Relaxed crystal structures

Gd2N (P-3m1), relaxed in r2SCAN:
{"group": "P-3m1", "cell": {"a": 3.572, "c": 6.1}, "sites": [["N", "1a", 0, 0, 0], ["Gd", "2d", "1/3", "2/3", 0.2222]]}

Mn2Ge (P-3m1), relaxed in r2SCAN:
{"group": "P-3m1", "cell": {"a": 4.221, "c": 2.881}, "sites": [["Ge", "1a", 0, 0, 0], ["Mn", "2d", "1/3", "2/3", 0.316]]}
